Relaxed crystal structures

Cs4PdGa5 (I4mm), relaxed in r2SCAN:
{"group": "I4mm", "cell": {"a": 6.347, "c": 15.898}, "sites": [["Cs", "4b", 0, 0.5, 0.255], ["Cs", "2a", 0, 0, 0.3858], ["Cs", "2a", 0, 0, 0.6144], ["Pd", "2a", 0, 0, 0.8911], ["Ga", "2a", 0, 0, 0.1207], ["Ga", "8d", 0.2989, 0, -0.0023]]}

Sr2PdGa3 (P-6m2), relaxed in PBEsol:
{"group": "P-6m2", "cell": {"a": 4.321, "c": 9.047}, "sites": [["Sr", "2g", 0, 0, 0.2437], ["Pd", "1c", "1/3", "2/3", 0], ["Ga", "1e", "2/3", "1/3", 0], ["Ga", "1d", "1/3", "2/3", 0.5], ["Ga", "1f", "2/3", "1/3", 0.5]]}

Ba3PdGa5 (P-62m), relaxed in PBEsol:
{"group": "P-62m", "cell": {"a": 7.581, "c": 4.932}, "sites": [["Ba", "3g", 0.6784, 0, 0.5], ["Pd", "1a", 0, 0, 0], ["Ga", "2c", "1/3", "2/3", 0], ["Ga", "3f", 0.3307, 0, 0]]}

Sr3PdGa5 (P-62m), relaxed in PBEsol:
{"group": "P-62m", "cell": {"a": 7.684, "c": 4.26}, "sites": [["Sr", "3g", 0.6813, 0, 0.5], ["Pd", "1a", 0, 0, 0], ["Ga", "2c", "1/3", "2/3", 0], ["Ga", "3f", 0.3314, 0, 0]]}

Ca3PdGa5 (P-62m), relaxed in r2SCAN:
{"group": "P-62m", "cell": {"a": 7.687, "c": 3.77}, "sites": [["Ca", "3g", 0.6841, 0, 0.5], ["Pd", "1a", 0, 0, 0], ["Ga", "2c", "1/3", "2/3", 0], ["Ga", "3f", 0.3343, 0, 0]]}

Sr3PdGa5 (P-62m), relaxed in r2SCAN:
{"group": "P-62m", "cell": {"a": 7.535, "c": 4.665}, "sites": [["Sr", "3g", 0.6748, 0, 0.5], ["Pd", "1a", 0, 0, 0], ["Ga", "2c", "1/3", "2/3", 0], ["Ga", "3f", 0.3311, 0, 0]]}

PdPt2Ga6 (P-3m1), relaxed in PBEsol:
{"group": "P-3m1", "cell": {"a": 4.167, "c": 10.312}, "sites": [["Pd", "1a", 0, 0, 0], ["Pt", "2d", "1/3", "2/3", 0.3318], ["Ga", "2c", 0, 0, 0.248], ["Ga", "2d", "1/3", "2/3", 0.0832], ["Ga", "2d", "1/3", "2/3", 0.5812]]}
